Relaxed crystal structures

PbS (I4/m), relaxed in r2SCAN:
{"group": "I4/m", "cell": {"a": 15.219, "c": 5.967}, "sites": [["Pb", "8h", 0.1509, 0.226, 0], ["Pb", "8h", 0.3782, 0.0781, 0], ["Pb", "8h", 0.3045, 0.4626, 0], ["S", "8h", 0.2001, 0.0378, 0], ["S", "8h", 0.3502, 0.2625, 0], ["S", "8h", 0.1335, 0.4199, 0]]}

PbS (Immm), relaxed in r2SCAN:
{"group": "Immm", "cell": {"a": 21.112, "b": 12.656, "c": 5.968}, "sites": [["Pb", "4e", 0.1928, 0, 0], ["Pb", "4e", 0.403, 0, 0], ["Pb", "4g", 0, 0.3302, 0], ["Pb", "8n", 0.1974, 0.3311, 0], ["Pb", "8n", 0.3973, 0.334, 0], ["S", "8n", 0.1065, 0.1671, 0], ["S", "8n", 0.3066, 0.1824, 0], ["S", "4h", 0, 0.6602, 0.5], ["S", "4f", 0.0957, 0.5, 0], ["S", "4f", 0.3043, 0.5, 0]]}

PbS (P4/m), relaxed in r2SCAN:
{"group": "P4/m", "cell": {"a": 9.431, "c": 5.923}, "sites": [["Pb", "4j", 0.4009, 0.1942, 0], ["S", "4j", 0.3112, 0.9005, 0], ["S", "1c", 0.5, 0.5, 0], ["S", "4k", 0.4191, 0.1913, 0.5], ["Pb", "4k", 0.3073, 0.9044, 0.5], ["Pb", "1d", 0.5, 0.5, 0.5]]}

PbS (C2/m), relaxed in r2SCAN:
{"group": "C2/m", "cell": {"a": 17.912, "b": 5.967, "c": 15.198, "beta": 101.25}, "sites": [["S", "4i", 0.0352, 0, 0.2041], ["Pb", "4i", 0.0652, 0, 0.3923], ["S", "4i", 0.1005, 0, 0.6057], ["Pb", "4i", 0.1293, 0, 0.8002], ["S", "4i", 0.1841, 0, 0.003], ["Pb", "4i", 0.1985, 0, 0.1988], ["S", "4i", 0.2359, 0, 0.401], ["Pb", "4i", 0.2636, 0, 0.6005], ["S", "4i", 0.2993, 0, 0.8018], ["Pb", "4i", 0.3309, 0, 0.9969], ["S", "4i", 0.368, 0, 0.208], ["Pb", "4i", 0.3983, 0, 0.3954], ["S", "4i", 0.4344, 0, 0.6183], ["Pb", "4i", 0.4651, 0, 0.7996]]}

PbS (C2/m), relaxed in r2SCAN:
{"group": "C2/m", "cell": {"a": 21.503, "b": 5.969, "c": 12.658, "beta": 101.2}, "sites": [["S", "4i", 0.1024, 0, 0.864], ["Pb", "4i", 0.1971, 0, 0.7378], ["S", "4i", 0.311, 0, 0.6186], ["Pb", "4i", 0.4021, 0, 0.4687], ["S", "4i", 0.5001, 0, 0.3354], ["Pb", "4i", 0.6006, 0, 0.2003], ["S", "4i", 0.7007, 0, 0.0653], ["Pb", "4i", 0.8035, 0, 0.9373], ["S", "4i", 0.8956, 0, 0.788], ["Pb", "4i", 1.0004, 0, 0.6738], ["S", "4i", 0.1016, 0, 0.5294], ["Pb", "4i", 0.1941, 0, 0.397], ["S", "4i", 0.307, 0, 0.2552], ["Pb", "4i", 0.3974, 0, 0.1337]]}
